Relaxed structures: Pnma IrGe(011) on P212121 BaSiO3(001)

2 cells of IrGe(011) on 3 of BaSiO3(001), with [100] along [010]; the film is strained by +0.3% and −4.7% in the plane and +2.5% along its normal. The learned potential PET-MAD placed the film on the substrate, for up to three pairs of terminations. DFT then relaxed up to 6 Å on each side of the interface, with the rest of the substrate held and the rest of the film rigid, and the same atoms of each slab alone.

The interface (18 Ba, 32 Ge, 32 Ir, 54 O and 18 Si atoms), relaxed in r2SCAN+rVV10:
154
Lattice="0 5.5765 0 -13.7083 0 0 0 0 43.2" pbc="T T F"
O -10.235 2.272 6.709
O -5.666 2.272 6.709
O -1.097 2.272 6.709
Ba -12.45 3.793 7
Ba -7.881 3.793 7
Ba -3.311 3.793 7
O -10.241 5.154 7.496
O -5.672 5.154 7.496
O -1.102 5.154 7.496
Si -9.937 1.128 7.766
Si -5.368 1.128 7.766
Si -0.798 1.128 7.766
O -12.868 1.173 8.146
O -8.299 1.173 8.146
O -3.729 1.173 8.146
O -10.582 1.515 9.275
O -6.013 1.515 9.275
O -1.443 1.515 9.275
Si -12.206 1.656 9.594
Si -7.636 1.656 9.594
Si -3.067 1.656 9.594
O -12.503 3.227 9.783
O -7.934 3.227 9.783
O -3.364 3.227 9.783
Ba -10.164 4.535 10.45
Ba -5.594 4.535 10.45
Ba -1.025 4.535 10.45
O -12.549 0.664 10.799
O -7.98 0.664 10.799
O -3.41 0.664 10.799
O -10.297 3.43 12.833
O -5.727 3.43 12.833
O -1.158 3.43 12.833
Ba -12.654 1.756 13.156
Ba -8.085 1.756 13.156
Ba -3.515 1.756 13.156
O -10.31 0.448 13.744
O -5.74 0.448 13.744
O -1.171 0.448 13.744
Si -10.61 4.471 14.007
Si -6.04 4.471 14.007
Si -1.471 4.471 14.007
O -12.232 4.358 14.376
O -7.663 4.358 14.376
O -3.093 4.358 14.376
O -9.948 4.007 15.465
O -5.378 4.007 15.465
O -0.809 4.007 15.465
Si -12.895 3.893 15.834
Si -8.325 3.893 15.834
Si -3.756 3.893 15.834
O -12.595 2.341 16.097
O -8.025 2.341 16.097
O -3.456 2.341 16.097
Ba -10.37 1.032 16.685
Ba -5.8 1.032 16.685
Ba -1.231 1.032 16.685
O -12.582 4.935 17.008
O -8.012 4.935 17.008
O -3.443 4.935 17.008
O -5.675 2.096 19.006
O -1.09 2.086 19.058
O -10.209 2.008 19.227
Ba -3.323 3.797 19.297
Ba -7.92 3.746 19.4
Ba -12.441 3.752 19.374
O -1.079 5.057 19.928
O -10.226 4.978 20.029
O -5.708 5.092 19.965
Si -0.787 1.024 20.213
Si -5.363 1.059 20.182
Si -9.952 0.933 20.385
O -3.73 1.121 20.523
O -12.885 1.139 20.619
O -8.341 0.994 20.831
O -5.968 1.645 21.611
O -1.479 1.477 21.666
O -10.682 1.282 21.866
Si -3.084 1.742 21.909
O -3.318 3.321 21.99
Si -12.285 1.663 22.078
Si -7.542 1.653 22.112
O -12.428 3.252 22.171
O -7.95 3.182 22.299
Ba -5.53 4.327 22.942
Ba -1.023 4.31 22.898
O -3.551 0.907 23.204
Ba -10.106 4.37 23.164
O -12.955 0.769 23.254
O -7.565 0.616 23.359
Ge -3.438 1.604 25.004
Ge -13.578 1.008 25.091
Ge -6.979 0.926 25.192
Ge -10.301 1.683 25.303
Ir -1.458 2.765 25.905
Ir -4.893 5.442 26.024
Ir -5.367 2.663 26.071
Ir -8.286 2.769 26.117
Ir -1.914 5.509 26.051
Ir -11.752 5.426 26.192
Ir -12.276 2.689 26.29
Ir -8.846 5.53 26.399
Ge -3.406 3.796 27.118
Ge -6.814 4.403 27.192
Ge -0.036 4.428 27.222
Ge -10.273 3.72 27.254
Ge -5.135 1.075 28.129
Ge -1.714 1.552 28.059
Ge -12.012 1.049 28.259
Ge -8.58 1.624 28.264
Ir -13.555 2.735 29.14
Ir -3.22 5.484 29.124
Ir -6.611 2.738 29.162
Ir -10.071 5.465 29.198
Ir -3.588 2.709 29.343
Ir -7.01 5.514 29.405
Ir -0.234 5.521 29.444
Ir -10.481 2.694 29.489
Ge -8.507 3.794 30.428
Ge -1.696 3.781 30.438
Ge -11.982 4.432 30.426
Ge -5.079 4.415 30.419
Ge -10.256 0.975 31.387
Ge -3.402 0.975 31.387
Ge -13.684 1.657 31.375
Ge -6.83 1.657 31.375
Ir -11.708 2.728 32.32
Ir -4.854 2.728 32.32
Ir -8.278 5.481 32.326
Ir -1.424 5.481 32.326
Ir -8.719 2.687 32.639
Ir -1.865 2.687 32.639
Ir -12.145 5.516 32.638
Ir -5.291 5.516 32.638
Ge -13.619 3.806 33.605
Ge -6.765 3.806 33.605
Ge -10.189 4.4 33.607
Ge -3.335 4.4 33.607
Ge -8.456 0.966 34.559
Ge -1.602 0.966 34.559
Ge -11.882 1.666 34.555
Ge -5.027 1.666 34.555
Ir -9.882 2.739 35.541
Ir -3.028 2.739 35.541
Ir -13.309 5.47 35.542
Ir -6.455 5.47 35.542
Ir -7.012 2.66 35.732
Ir -0.158 2.66 35.732
Ir -10.441 5.546 35.733
Ir -3.587 5.546 35.733
Ge -11.855 3.671 36.519
Ge -5.001 3.671 36.519
Ge -8.426 4.538 36.518
Ge -1.572 4.538 36.518

The strained slab of Pnma IrGe(011) alone (32 Ge and 32 Ir atoms), relaxed in r2SCAN+rVV10:
64
Lattice="0 5.5765 0 -13.7083 0 0 0 0 25.6" pbc="T T F"
Ge -7.012 0.919 7.089
Ge -0.158 0.919 7.089
Ge -10.439 1.718 7.088
Ge -3.584 1.718 7.088
Ir -8.425 2.792 7.914
Ir -1.57 2.792 7.914
Ir -11.85 5.42 7.913
Ir -4.996 5.42 7.913
Ir -12.391 2.637 8.199
Ir -5.537 2.637 8.199
Ir -8.965 5.575 8.199
Ir -2.111 5.575 8.199
Ge -10.389 3.77 9.107
Ge -3.535 3.77 9.107
Ge -6.962 4.444 9.103
Ge -0.107 4.444 9.103
Ge -12.029 0.98 10.08
Ge -5.175 0.98 10.08
Ge -8.604 1.655 10.079
Ge -1.75 1.655 10.079
Ir -13.498 2.731 11.072
Ir -6.644 2.731 11.072
Ir -10.07 5.483 11.078
Ir -3.216 5.483 11.078
Ir -10.503 2.701 11.336
Ir -3.649 2.701 11.336
Ir -7.077 5.51 11.333
Ir -0.223 5.51 11.333
Ge -8.55 3.772 12.329
Ge -1.696 3.772 12.329
Ge -11.978 4.441 12.326
Ge -5.124 4.441 12.326
Ge -10.309 0.976 13.291
Ge -3.455 0.976 13.291
Ge -6.884 1.658 13.279
Ge -0.029 1.658 13.279
Ir -11.761 2.73 14.224
Ir -4.907 2.73 14.224
Ir -8.331 5.482 14.229
Ir -1.477 5.482 14.229
Ir -8.772 2.688 14.542
Ir -1.918 2.688 14.542
Ir -12.199 5.518 14.541
Ir -5.345 5.518 14.541
Ge -13.672 3.808 15.509
Ge -6.818 3.808 15.509
Ge -10.243 4.402 15.51
Ge -3.389 4.402 15.51
Ge -8.509 0.967 16.463
Ge -1.655 0.967 16.463
Ge -11.935 1.667 16.458
Ge -5.081 1.667 16.458
Ir -9.935 2.741 17.445
Ir -3.081 2.741 17.445
Ir -13.363 5.471 17.445
Ir -6.508 5.471 17.445
Ir -7.066 2.662 17.635
Ir -0.212 2.662 17.635
Ir -10.494 5.547 17.636
Ir -3.64 5.547 17.636
Ge -11.909 3.672 18.422
Ge -5.054 3.672 18.422
Ge -8.479 4.539 18.421
Ge -1.625 4.539 18.421
